Relaxed surfaces of Bi3In3S8 (R-3m)

Miller indices refer to the conventional cell with roughly a = 8.2 Å, c = 19.7 Å. A slab's termination, or an adsorbate's site, needn't be the most stable one. Unless it was free, the lattice is the bulk crystal's, which may come from another functional.

A (0001) slab (12 Bi, 12 In and 32 S atoms), relaxed in RPBE with the first 34 atoms held:
56
Lattice="8.3218 0 0 0 14.4138 0 0 0 27.7917" pbc="T T F"
Bi 0 2.402 10.563
Bi 2.08 6.006 10.563
Bi 6.241 6.006 10.563
Bi 4.161 9.609 10.563
Bi 2.08 13.213 10.563
Bi 6.241 13.213 10.563
S 0 0 12.152
S 4.161 7.207 12.152
S 1.928 3.691 12.27
S 6.394 3.691 12.27
S 0 7.031 12.27
S 2.233 10.898 12.27
S 6.089 10.898 12.27
S 4.161 14.238 12.27
In 4.161 2.402 12.977
In 0 9.609 12.977
In 0 4.805 13.896
In 4.161 12.011 13.896
In 0 0 14.815
In 4.161 7.207 14.815
S 0 2.578 15.522
S 1.928 5.918 15.522
S 6.394 5.918 15.522
S 4.161 9.785 15.522
S 2.233 13.125 15.522
S 6.089 13.125 15.522
S 4.161 2.402 15.64
S 0 9.609 15.64
Bi 4.161 0 17.229
Bi 2.08 3.603 17.229
Bi 6.241 3.603 17.229
Bi 0 7.207 17.229
Bi 2.08 10.81 17.229
Bi 6.241 10.81 17.229
In 0 0.226 7.01
S 2.039 1.173 8.938
S 6.282 1.173 8.938
S 2.124 8.404 8.912
S 6.198 8.404 8.912
S 0 12.069 8.881
S 4.161 4.846 8.98
S 0 4.786 9.139
In 0 9.585 9.14
S 4.161 12.023 9.139
In 4.161 2.463 9.813
In 0 14.354 17.979
S 0 4.793 18.653
In 4.161 7.231 18.651
S 4.161 12.03 18.653
S 0 11.97 18.811
S 2.121 1.229 18.854
S 6.2 1.229 18.854
S 4.161 4.747 18.91
S 2.037 8.412 18.879
S 6.284 8.412 18.879
In 4.161 2.176 20.782

A (0001) slab with H added as an adsorbate (12 Bi, 1 H, 12 In and 32 S atoms), relaxed in RPBE with the first 39 atoms held:
57
Lattice="8.3218 0 0 0 14.4138 0 0 0 27.7917" pbc="T T F"
In 0 0.226 5.76
S 0 12.069 7.631
S 2.039 1.173 7.688
S 6.282 1.173 7.688
S 4.161 4.846 7.73
S 2.124 8.404 7.662
S 6.198 8.404 7.662
S 0 4.786 7.889
In 0 9.585 7.89
S 4.161 12.023 7.889
In 4.161 2.463 8.563
Bi 0 2.402 9.313
Bi 2.08 6.006 9.313
Bi 6.241 6.006 9.313
Bi 4.161 9.609 9.313
Bi 2.08 13.213 9.313
Bi 6.241 13.213 9.313
S 0 0 10.902
S 4.161 7.207 10.902
S 1.928 3.691 11.02
S 6.394 3.691 11.02
S 0 7.031 11.02
S 2.233 10.898 11.02
S 6.089 10.898 11.02
S 4.161 14.238 11.02
In 4.161 2.402 11.727
In 0 9.609 11.727
In 0 4.805 12.646
In 4.161 12.011 12.646
In 0 0 13.565
In 4.161 7.207 13.565
S 0 2.578 14.272
S 1.928 5.918 14.272
S 6.394 5.918 14.272
S 4.161 9.785 14.272
S 2.233 13.125 14.272
S 6.089 13.125 14.272
S 4.161 2.402 14.39
S 0 9.609 14.39
Bi 2.062 3.626 16.047
Bi 6.257 3.629 16.05
Bi 0 7.138 15.994
Bi 2.146 10.774 16.041
Bi 6.174 10.772 16.04
Bi 4.16 0.028 16.084
In 8.318 0.219 16.768
In 4.162 7.244 17.373
S 8.319 4.786 17.5
S 4.16 11.997 17.497
S 2.044 8.417 17.645
S 6.278 8.417 17.646
S 2.265 1.38 17.729
S 6.05 1.382 17.731
S 4.157 4.796 17.658
S 0.002 11.744 17.77
H 0.017 10.719 18.666
In 4.159 2.362 19.701

A (0001) slab (12 Bi, 12 In and 32 S atoms), relaxed in RPBE with the first 39 atoms held:
56
Lattice="8.3218 0 0 0 14.4138 0 0 0 27.7917" pbc="T T F"
In 0 0.226 5.76
S 0 12.069 7.631
S 2.039 1.173 7.688
S 6.282 1.173 7.688
S 4.161 4.846 7.73
S 2.124 8.404 7.662
S 6.198 8.404 7.662
S 0 4.786 7.889
In 0 9.585 7.89
S 4.161 12.023 7.889
In 4.161 2.463 8.563
Bi 0 2.402 9.313
Bi 2.08 6.006 9.313
Bi 6.241 6.006 9.313
Bi 4.161 9.609 9.313
Bi 2.08 13.213 9.313
Bi 6.241 13.213 9.313
S 0 0 10.902
S 4.161 7.207 10.902
S 1.928 3.691 11.02
S 6.394 3.691 11.02
S 0 7.031 11.02
S 2.233 10.898 11.02
S 6.089 10.898 11.02
S 4.161 14.238 11.02
In 4.161 2.402 11.727
In 0 9.609 11.727
In 0 4.805 12.646
In 4.161 12.011 12.646
In 0 0 13.565
In 4.161 7.207 13.565
S 0 2.578 14.272
S 1.928 5.918 14.272
S 6.394 5.918 14.272
S 4.161 9.785 14.272
S 2.233 13.125 14.272
S 6.089 13.125 14.272
S 4.161 2.402 14.39
S 0 9.609 14.39
Bi 2.032 3.607 16.011
Bi 6.289 3.608 16.012
Bi 0 7.17 16.031
Bi 4.161 14.365 16.008
Bi 2.091 10.837 16.07
Bi 6.23 10.836 16.07
In 0 14.369 16.736
In 4.161 7.233 17.423
S 0 4.784 17.48
S 4.161 12.032 17.497
S 2.124 1.228 17.62
S 6.197 1.228 17.62
S 0 11.991 17.616
S 4.161 4.749 17.663
S 2.035 8.415 17.67
S 6.286 8.415 17.67
In 4.16 2.229 19.535

A (12-35) slab (15 Bi, 15 In and 40 S atoms), relaxed in r2SCAN+rVV10 with the first 26 atoms held:
70
Lattice="7.9814 0 0 -3.825 21.1462 0 0 0 24.8795" pbc="T T F"
Bi 2.244 8.187 10.523
In 0.331 18.76 10.523
Bi 4.322 18.76 10.523
In 6.299 1.9 10.724
S 4.201 6.187 10.933
S 2.242 16.909 11.016
S 0.269 6.222 11.058
S -1.579 16.922 11.063
Bi 2.244 4.265 11.621
S 4.219 2.308 12.184
S -1.579 12.768 12.226
S 2.242 12.755 12.179
S 0.287 2.343 12.309
In 6.171 6.631 12.518
Bi 2.244 0.343 12.719
In 0.331 10.916 12.719
Bi 4.322 10.916 12.719
In 2.474 15.202 12.919
S 0.376 19.49 13.129
S 2.242 9.065 13.211
S -1.579 9.078 13.259
S 4.425 19.524 13.253
Bi -1.581 17.568 13.816
S 2.242 4.911 14.374
S 6.402 4.924 14.421
S 0.394 15.611 14.38
Bi 2.297 19.78 7.487
S 6.05 6.78 7.568
S 4.176 18.149 7.8
In 1.239 1.414 7.938
S 2.11 7.343 7.863
S 0.444 18.126 8.032
In -1.691 9.671 8.101
In 4.002 5.78 8.403
Bi 0.199 5.397 8.481
S 6.859 2.876 8.601
Bi 2.313 15.923 8.575
S 2.659 3.698 8.76
S 0.374 14.084 8.925
S 4.263 14.106 9.081
Bi 2.317 12.1 9.595
S 4.194 10.059 9.952
S 2.222 20.571 10.023
S -1.597 20.504 10.075
S 0.352 10.222 10.255
In -1.614 14.469 10.382
S 4.583 15.533 14.108
In 2.377 19.896 14.689
In 0.293 3.067 14.889
In 2.26 7.373 15.134
Bi -1.581 13.433 15.076
Bi 4.2 2.941 15.209
S 0.354 11.522 15.194
S 4.381 11.653 15.325
S 6.349 1.093 15.433
S 2.093 1.247 15.355
Bi -1.608 9.414 15.887
S 4.403 7.636 16.285
S -1.854 18.111 16.408
S 2.474 18.222 16.45
S 0.285 7.705 16.517
In 4.404 16.288 16.609
Bi 0.484 16.354 16.942
Bi 6.218 5.423 17.057
S 0.168 3.635 17.291
In 2.382 12.025 17.3
S -1.686 14.564 17.444
S 2.605 14.827 17.49
S 4.23 3.854 17.561
In 0.066 0.882 17.735

A (31-42) slab (18 Bi, 18 In and 48 S atoms), relaxed in r2SCAN+rVV10 with the first 35 atoms held:
84
Lattice="7.9814 0 0 -0.6628 24.2097 0 0 0 27.3082" pbc="T T F"
In 5.508 10.634 11.397
Bi 5.737 5.996 11.902
S 7.588 12.062 11.907
Bi 5.406 18.1 11.902
S 7.274 24.017 11.854
S 3.225 24.139 11.897
S 3.538 12.184 11.951
In 5.967 1.357 12.408
S 5.408 20.802 12.74
S 1.248 20.848 12.756
In 3.494 14.732 12.861
Bi 7.484 14.732 12.861
S 5.739 8.616 12.966
S 1.579 8.662 12.983
In 1.683 3.896 13.315
S 3.763 5.324 13.825
Bi 1.581 11.363 13.82
S 3.449 17.28 13.772
S 7.381 17.401 13.815
Bi 1.25 23.468 13.82
S 7.694 5.446 13.869
In 1.479 18.829 14.325
S 1.583 14.064 14.657
S 5.404 14.11 14.674
Bi 3.659 7.994 14.779
In 7.65 7.994 14.779
S 1.914 1.878 14.884
S 5.736 1.924 14.901
In 5.176 21.368 15.232
Bi 5.737 4.625 15.738
S 7.606 10.542 15.689
S 3.556 10.664 15.733
Bi 5.406 16.73 15.738
S 7.256 22.797 15.743
S 3.207 22.918 15.786
In 5.134 24.123 6.932
S 5.465 4.647 7.679
S 3.767 1.309 8.141
S 7.816 1.403 8.067
Bi 5.418 19.611 8.383
Bi 5.521 7.761 8.494
Bi 7.748 3.912 8.677
S 1.643 10.13 8.998
S 5.545 10.232 9.024
In 1.468 16.924 9.026
S 5.418 22.038 9.162
S 1.156 22.172 9.264
In 4.168 3.389 9.377
Bi 1.796 0.63 9.778
S 7.584 6.841 9.909
S 3.499 18.833 9.901
S 3.657 6.795 10.046
S 7.317 19.042 10.002
Bi 1.589 12.397 10.104
In 1.625 8.257 10.516
S 2.053 3.454 10.821
S 6.218 3.363 10.937
In 7.305 21.545 10.999
Bi 3.236 21.586 10.953
S 1.649 15.309 11.173
S 5.386 15.442 11.198
In 1.758 4.787 16.399
S 5.77 7.321 16.381
S 1.582 7.321 16.467
In 3.845 1.327 16.746
Bi 7.809 1.337 16.804
S 1.279 19.302 16.78
S 5.227 19.46 16.896
In 1.478 14.818 17.037
Bi 1.572 10.428 17.42
S 3.793 3.834 17.502
In 5.998 13.298 17.527
S 7.714 3.94 17.585
S 7.287 15.868 17.558
S 3.511 16.073 17.671
Bi 1.16 22.245 17.818
S 1.982 0.628 18.386
S 1.205 12.759 18.368
S 5.711 0.798 18.496
Bi 3.18 18.745 18.451
In 5.157 22.601 18.844
In 7.285 18.691 18.894
S 3.169 21.399 19.531
S 7.215 21.616 19.574

A (12-32) slab (15 Bi, 15 In and 40 S atoms), relaxed in r2SCAN+rVV10 with the first 22 atoms held:
70
Lattice="11.404 0 0 -5.3541 12.6411 0 0 0 27.1819" pbc="T T F"
In 4.64 11.963 11.774
S 5.787 3.897 12.241
Bi 8.611 3.856 12.382
S 2.938 10.144 12.393
S -2.474 10.209 12.371
In 0.232 10.177 12.382
S 0.031 3.816 12.523
In 7.228 8.391 12.99
S 0.263 12.603 13.58
Bi 2.793 0.08 13.667
Bi 0.116 6.401 13.667
S 2.953 6.42 13.66
S 8.683 6.381 13.674
S -0.031 0.198 13.754
In 4.408 4.411 14.344
S 0.201 8.985 14.811
S 8.698 2.657 14.941
In 0 2.624 14.952
S 2.706 2.592 14.963
Bi 3.025 8.945 14.952
S 5.849 8.904 15.093
In 6.996 0.838 15.56
S -3.232 12.025 7.119
S 9.1 0.075 7.298
In 1.523 10.964 7.397
S 5.582 6.108 7.58
Bi 2.961 6.214 7.693
In 0.053 0.211 8.01
S 0.094 2.687 8.537
S 3.014 8.609 8.509
Bi 8.632 2.432 8.55
S 5.866 2.583 8.635
S -2.622 8.582 8.624
Bi 6.166 8.612 8.636
In -0.765 6.623 8.887
Bi -2.485 11.13 9.497
In 5.992 4.886 9.815
S 8.569 5.018 9.878
S 3.1 5.031 10.003
S 6.104 11.177 9.969
S 0.321 11.354 9.973
In 1.428 3.141 10.535
S 2.864 1.188 10.996
Bi 5.637 1.256 10.954
S 8.587 1.334 10.965
S 5.891 7.462 10.965
Bi 2.938 7.709 11.177
S 0.257 7.839 11.203
S 0.043 5.003 16.009
S 3.119 11.505 16.124
S -2.56 11.56 16.152
S 5.785 5.448 16.327
Bi 8.687 5.24 16.448
Bi 6.122 11.547 16.423
In -1.254 9.513 16.818
S 0.076 1.506 17.274
S 5.735 1.586 17.452
Bi 3.008 1.775 17.504
S 3.137 8.036 17.463
S -2.752 7.716 17.573
In 6.02 8.034 17.681
S 2.964 4.082 18.536
In 1.019 6.079 18.536
Bi 2.685 10.396 18.499
In 8.888 1.528 18.573
S 0.148 10.281 18.648
S 5.871 10.342 18.67
S 8.629 4.104 18.781
Bi 5.716 4.42 18.756
S 5.692 6.733 19.735

A (13-44) slab (18 Bi, 18 In and 48 S atoms), relaxed in r2SCAN+rVV10 with the first 28 atoms held:
84
Lattice="11.404 0 0 0.4639 17.9149 0 0 0 24.5962" pbc="T T F"
S 11.435 2.573 10.934
S 6.019 11.68 10.857
Bi 8.611 2.702 11.003
Bi 8.843 11.66 11.003
In 7.46 16.234 10.954
S 5.787 2.832 11.072
In 10.226 7.085 11.052
S 11.667 11.64 11.148
S 3.112 5.435 11.894
In 5.818 5.405 11.91
S 8.524 5.374 11.925
S 8.915 14.344 11.919
S 3.185 14.381 11.9
Bi 11.752 14.362 11.91
S 5.849 7.978 12.747
S 11.837 17.084 12.671
In 1.41 3.724 12.768
Bi 3.025 8.107 12.816
Bi 3.257 17.064 12.816
S 11.605 8.236 12.886
In 4.64 12.49 12.865
S 6.081 17.045 12.962
S 2.865 1.833 13.733
Bi 5.702 1.852 13.723
S 8.539 1.87 13.714
S 2.938 10.779 13.739
S 8.93 10.84 13.708
In 11.636 10.809 13.723
In 11.186 13.533 6.915
S 11.641 10.778 7.315
S 6.112 10.217 7.483
Bi 8.967 10.16 7.518
S 5.633 0.77 7.564
Bi 8.156 0.848 7.65
S 11.365 0.803 7.725
In 8.091 6.145 8.15
S 3.389 12.757 8.231
S 8.55 3.343 8.274
S 2.85 3.626 8.308
S 8.677 12.596 8.259
Bi 0.136 3.277 8.39
In 5.998 12.585 8.53
S 6.131 15.134 9.087
S 11.554 6.223 9.192
In 1.792 11.034 9.174
In 4.318 1.876 9.283
Bi 2.819 6.134 9.33
Bi 3.343 15.202 9.33
S 0.528 15.3 9.28
S 5.728 6.22 9.471
S 8.82 8.997 9.946
Bi 5.811 9.064 9.921
S 3.069 9.041 9.961
In 0.572 17.755 10.024
S 9.15 17.904 10.091
S 2.753 0.099 10.177
S 5.681 4.543 14.338
S 11.272 4.658 14.381
In 7.369 9.018 14.474
S 11.709 13.292 14.476
In 10.283 17.842 14.578
Bi 8.517 4.765 14.911
Bi 8.957 13.591 14.894
S 6.102 13.845 15.088
S 2.882 7.179 15.264
S 3.52 16.229 15.391
In 6.196 16.403 15.443
Bi 11.589 7.443 15.464
S 8.686 7.324 15.635
S 8.817 16.213 15.711
S 0.257 9.973 16.135
S 5.927 10.099 16.189
S 11.394 0.765 16.281
S 5.601 0.889 16.288
Bi 2.806 1.002 16.309
Bi 3.036 10.27 16.349
In 11.352 3.251 16.544
In 4.381 5.352 16.802
In 1.431 14.583 16.754
S 2.291 3.524 17.237
S 8.916 12.51 17.225
S 3.208 12.592 17.195
S 9.254 4.155 17.33
Bi 6.363 12.429 17.255

A (13-41) slab (18 Bi, 18 In and 48 S atoms), relaxed in r2SCAN+rVV10 with the first 32 atoms held:
84
Lattice="13.7282 0 0 -2.0311 13.8663 0 0 0 26.1088" pbc="T T F"
S 8.195 7.276 10.986
S 9.086 0.28 11.093
S 2.344 0.379 11.123
S 1.331 7.205 11.216
In -0.074 1.222 11.382
Bi 4.64 1.971 11.612
In 9.355 2.72 11.842
S 5.918 10.604 12.008
S 6.937 3.563 12.101
S 0.195 3.662 12.132
S -0.946 10.533 12.239
In 2.416 5.139 12.586
Bi 1.401 12.072 12.586
Bi 8.265 12.072 12.586
S 3.748 13.611 12.932
S 4.638 6.615 13.039
S 11.624 6.714 13.07
S 10.612 13.54 13.163
In 9.206 7.557 13.329
Bi 0.193 8.306 13.559
In 4.907 9.056 13.789
S 3.502 3.072 13.955
S 2.489 9.898 14.048
S 9.475 9.997 14.078
S 10.366 3.002 14.185
Bi 5.849 4.541 14.532
Bi 12.713 4.541 14.532
In 11.697 11.474 14.532
S 1.331 6.08 14.879
S 0.191 12.95 14.986
S 7.177 13.049 15.016
S 8.195 6.009 15.109
S 8.434 8.99 7.333
S 9.23 1.606 7.493
In 6.704 2.672 7.55
Bi 11.483 3.107 8.103
S 7.651 5.242 8.202
S 0.146 4.667 8.325
S -0.941 11.609 8.333
S 5.836 11.87 8.417
In 1.995 2.811 8.547
In 9.274 7.117 8.652
Bi 8.037 13.396 8.727
In 2.166 8.428 8.757
Bi 1.077 13.05 8.85
S 4.84 7.899 9.037
S 12.653 1.038 9.11
S 11.663 7.851 9.057
Bi 6.953 9.576 9.343
S 5.734 0.766 9.482
In 11.619 10.211 9.959
S 10.487 4.194 10.202
Bi 5.991 5.875 10.205
S 2.466 11.218 10.193
S 9.336 11.09 10.326
S 3.486 4.157 10.419
Bi -0.845 5.791 10.482
In 4.702 12.555 10.602
In 4.811 13.705 15.211
Bi 11.463 0.569 15.544
In 2.52 1.518 15.655
S 6.242 9.106 15.759
S -0.827 9.504 15.835
S 0.078 2.315 15.921
S 7.02 2.301 16.013
Bi 1.575 10.748 16.449
In 9.354 3.84 16.456
Bi 8.479 10.557 16.734
S 10.66 12.353 16.723
S 4.813 5.339 17.027
S 11.631 5.262 17.004
S 3.845 12.348 17.042
S 9.746 8.37 17.399
In 2.095 6.021 17.536
Bi 7.482 7.049 17.541
In 4.91 10.131 17.652
S 2.804 8.81 17.777
S 3.498 1.683 17.855
S 10.581 1.933 17.855
Bi 5.609 3.141 18.097
Bi 12.735 3.26 18.131
In 12.386 7.947 18.108
S 8.274 4.75 18.504
S 6.9 9.95 18.989

A (21-31) slab (12 Bi, 12 In and 32 S atoms), relaxed in r2SCAN+rVV10 with the first 22 atoms held:
56
Lattice="7.9814 0 0 3.4936 17.5771 0 0 0 25.2501" pbc="T T F"
In 3.825 4.601 10.88
Bi 7.816 4.601 10.88
Bi 9.562 13.389 10.88
S 3.781 7.233 11.506
S 7.712 7.359 11.536
S 9.564 16.11 11.651
S 5.404 16.157 11.663
In 1.811 8.834 11.888
Bi 1.912 1.357 12.2
In 5.508 11.457 12.513
S 1.914 4.133 12.738
S 5.736 4.181 12.749
S 7.588 12.932 12.864
S 3.538 13.058 12.894
Bi 5.737 6.901 13.521
In 3.494 15.69 13.521
Bi 7.484 15.69 13.521
S 7.937 0.745 14.148
S 3.887 0.87 14.178
S 5.739 9.622 14.293
S 9.561 9.669 14.304
In 5.967 2.346 14.529
S 7.693 8.139 7.513
S 3.875 8.388 7.545
S 5.672 17.082 7.755
In 7.594 11.269 7.979
In 1.818 7.478 8.42
Bi 3.853 11.199 8.364
Bi 1.945 1.89 8.484
In 9.377 16.501 8.774
S 3.523 13.902 8.876
S 7.735 14.101 8.918
S 1.926 5.118 9.133
S 5.697 5.047 9.157
Bi 5.828 7.709 9.362
In 5.582 15.216 9.367
S 9.773 10.512 9.92
S 8.009 1.813 10.233
S 5.699 10.703 10.157
S 3.803 2.031 10.312
In 1.889 4.848 15.131
Bi 9.685 12.599 15.061
S 5.362 15.418 15.229
S 9.614 15.269 15.285
S 7.841 6.369 15.417
S 3.923 6.333 15.575
Bi 1.907 0.737 16.003
In 7.667 9.78 16.005
Bi 3.976 9.529 16.324
S 3.861 12.03 16.686
S 5.969 3.057 16.821
S 1.88 3.155 16.828
S 7.902 12.024 16.939
Bi 5.991 5.578 17.087
S 6.141 8.716 17.63
In 5.832 13.807 17.554

A (21-34) slab (15 Bi, 15 In and 40 S atoms), relaxed in r2SCAN+rVV10 with the first 22 atoms held:
70
Lattice="7.9814 0 0 0.3314 19.883 0 0 0 26.2606" pbc="T T F"
S 2.242 4.951 11.874
S 6.402 4.98 11.914
In 6.63 17.25 11.9
In 6.171 2.425 12.026
Bi 6.4 9.838 11.963
S 6.399 14.696 12.012
Bi 2.575 19.779 11.963
S 2.577 14.724 12.052
S 0.376 8.087 13.012
S 4.425 8.161 13.118
Bi 0.497 13.14 13.13
In 4.488 13.14 13.13
S 4.55 18.119 13.142
S 0.618 18.193 13.248
In 2.474 3.971 14.235
S 2.577 11.584 14.249
S 6.399 11.556 14.209
S 2.242 1.417 14.347
Bi 6.4 6.501 14.298
Bi 2.575 16.442 14.298
S 6.402 1.445 14.387
In 2.346 9.03 14.361
S 2.194 1.563 7.446
S 6.173 1.721 7.464
In 4.413 19.569 7.654
Bi 6.39 16.641 7.839
Bi 0.167 0.248 8.407
S 4.242 5.003 8.428
S 4.479 15.032 8.501
In 6.374 3.852 8.584
S 0.463 5.084 8.592
S 0.383 15.032 8.641
In 2.456 10.748 9.024
Bi 2.446 3.325 9.571
S 2.559 18.319 9.666
S 6.374 18.31 9.735
S 2.252 8.117 9.767
S 6.442 8.105 9.844
Bi 6.46 13.21 9.784
In 2.473 15.862 9.785
S 0.247 1.578 10.719
In 0.399 6.619 10.683
Bi 4.249 6.703 10.685
S 0.316 11.51 10.735
S 4.247 1.516 10.808
S 4.493 11.717 11.028
S 4.392 14.564 15.199
S 0.544 14.769 15.245
S 4.527 4.796 15.417
In 0.658 19.744 15.411
Bi 4.559 19.71 15.431
S 0.506 5.048 15.617
S 2.504 18.25 16.436
S 6.208 8.138 16.546
S 2.573 8.147 16.639
In 6.334 10.758 16.597
S 6.764 18.315 16.642
Bi 6.485 3.314 16.697
Bi 2.396 12.606 16.711
In 6.438 14.942 17.033
In 4.385 6.447 17.415
S 0.566 10.963 17.588
S 0.357 1.369 17.677
Bi 0.537 6.696 17.731
S 4.522 1.56 17.767
S 4.379 11.419 17.862
Bi 6.406 0.01 18.633
S 6.265 5.124 18.643
S 2.599 5.436 18.872
In 2.533 2.818 19.6

A (10-10) slab (15 Bi, 15 In and 40 S atoms), relaxed in r2SCAN+rVV10 with the first 22 atoms held:
70
Lattice="8.1454 0 0 0 19.3463 0 0 0 26.2169" pbc="T T F"
S 4.073 11.339 11.794
S 0 1.637 11.933
In 0 6.449 11.933
S 0 11.26 11.933
In 0 13.834 11.933
Bi 4.073 16.122 11.933
In 0 18.41 11.933
S 4.073 1.558 12.072
S 1.916 8.007 13.039
S 6.23 8.007 13.039
Bi 2.036 3.224 13.108
Bi 6.109 3.224 13.108
S 2.157 17.788 13.178
S 5.989 17.788 13.178
S 0 4.89 14.145
In 4.073 0 14.284
S 4.073 4.811 14.284
In 4.073 7.385 14.284
Bi 0 9.673 14.284
In 4.073 11.961 14.284
S 4.073 14.535 14.284
S 0 14.456 14.423
S 4.073 14.275 7.599
In 0 19.091 7.586
S 0 14.208 7.7
S 2.148 11.141 8.442
S 5.997 11.141 8.442
Bi 2.032 15.828 8.5
Bi 6.113 15.828 8.5
S 1.951 1.433 8.57
S 6.195 1.433 8.57
In 4.073 5.174 9.105
In 0 12.121 9.102
In 4.073 12.548 9.48
In 4.073 0.816 9.636
S 4.073 7.935 9.624
Bi 0 3.105 9.684
S 4.073 17.595 9.658
S 0 7.927 9.824
S 0 17.385 9.786
Bi 2.142 9.422 10.602
Bi 6.003 9.422 10.602
S 2.23 14.396 10.688
S 5.915 14.396 10.688
S 1.82 4.876 10.869
S 6.325 4.876 10.869
S 2.212 1.554 15.255
S 5.934 1.554 15.255
Bi 2.089 16.196 15.43
Bi 6.056 16.196 15.43
S 1.86 11.392 15.566
S 6.286 11.392 15.566
S 4.073 17.787 16.358
S 0 8.155 16.511
S 4.073 8.31 16.5
In 0 5.55 16.587
S 0 17.726 16.635
Bi 4.073 3.658 16.682
In 0 12.963 16.68
In 0 1.585 16.996
S 2.093 5.039 17.705
S 6.052 5.039 17.705
Bi 2.08 9.847 17.697
Bi 6.065 9.847 17.697
S 1.826 14.582 17.784
S 6.32 14.582 17.784
S 4.073 11.388 18.643
Bi 0 16.153 18.649
S 0 11.421 18.682
In 4.073 13.828 19.674
